Relaxed surfaces of MoN2 (P63/mmc)

Miller indices refer to the conventional cell with roughly a = 2.9 Å, c = 7.8 Å. A slab's termination, or an adsorbate's site, needn't be the most stable one. Unless it was free, the lattice is the bulk crystal's, which may come from another functional.

A (0001) slab (4 Mo and 8 N atoms), relaxed in r2SCAN:
12
Lattice="2.9118 0 0 -1.4559 2.5217 0 0 0 28.6329" pbc="T T F"
N 0 0 7.433
Mo 0 1.681 8.479
N 0 0 9.774
N 0 0 11.148
Mo 1.456 0.841 12.388
N 0 0 13.628
N 0 0 15.005
Mo 0 1.681 16.244
N 0 0 17.485
N 0 0 18.859
Mo 1.456 0.841 20.153
N 0 0 21.2

A (0001) slab with F added as an adsorbate (1 F, 28 Mo and 56 N atoms), relaxed in r2SCAN with the first 42 atoms held:
85
Lattice="-1.4559 7.565 0 -7.2795 2.5217 0 0 0 28.6329" pbc="T T F"
N 0 0 6.183
N -4.368 2.522 6.183
N -1.456 2.522 6.183
N -5.824 5.043 6.183
N -2.912 5.043 6.183
N -7.279 7.565 6.183
N -4.368 7.565 6.183
Mo -2.912 1.681 7.229
Mo -7.279 4.203 7.229
Mo -4.368 4.203 7.229
Mo -1.456 4.203 7.229
Mo -5.824 6.724 7.229
Mo -2.912 6.724 7.229
Mo -7.279 9.246 7.229
N 0 0 8.524
N -4.368 2.522 8.524
N -1.456 2.522 8.524
N -5.824 5.043 8.524
N -2.912 5.043 8.524
N -7.279 7.565 8.524
N -4.368 7.565 8.524
N 0 0 9.898
N -4.368 2.522 9.898
N -1.456 2.522 9.898
N -5.824 5.043 9.898
N -2.912 5.043 9.898
N -7.279 7.565 9.898
N -4.368 7.565 9.898
Mo -1.456 0.841 11.138
Mo -5.824 3.362 11.138
Mo -2.912 3.362 11.138
Mo -7.279 5.884 11.138
Mo -4.368 5.884 11.138
Mo -1.456 5.884 11.138
Mo -5.824 8.406 11.138
N 0 0 12.378
N -4.368 2.522 12.378
N -1.456 2.522 12.378
N -5.824 5.043 12.378
N -2.912 5.043 12.378
N -7.279 7.565 12.378
N -4.368 7.565 12.378
N 0 0 13.756
N -4.368 2.523 13.756
N -1.455 2.522 13.755
N -5.824 5.043 13.757
N -2.912 5.043 13.756
N -7.279 7.565 13.755
N -4.368 7.564 13.755
Mo -2.912 1.681 14.992
Mo -7.277 4.203 15
Mo -4.369 4.204 15
Mo -1.456 4.203 14.994
Mo -5.824 6.722 15
Mo -2.912 6.725 14.994
Mo -7.279 9.246 14.994
N -4.364 2.519 16.235
N -1.46 2.52 16.235
N -2.907 5.044 16.235
N -7.283 7.569 16.235
N -4.367 7.57 16.235
N -1.458 7.56 16.235
N -5.824 5.043 16.251
N -4.364 2.521 17.606
N -1.458 2.519 17.606
N -5.824 5.043 17.642
N -2.91 5.046 17.607
N -7.283 7.565 17.607
N -4.369 7.568 17.606
N -8.734 10.083 17.607
Mo -1.456 0.838 18.915
Mo -5.824 3.342 18.873
Mo -2.91 3.363 18.915
Mo -7.297 5.893 18.873
Mo -4.351 5.894 18.873
Mo -1.456 5.884 18.916
Mo -5.825 8.406 18.915
N -4.37 2.539 19.95
N -1.44 2.515 19.95
N -4.382 7.554 19.95
N -7.269 2.535 19.951
N -2.929 5.046 19.951
N -7.274 7.549 19.951
N -5.824 5.043 20.067
F -5.825 5.042 21.443
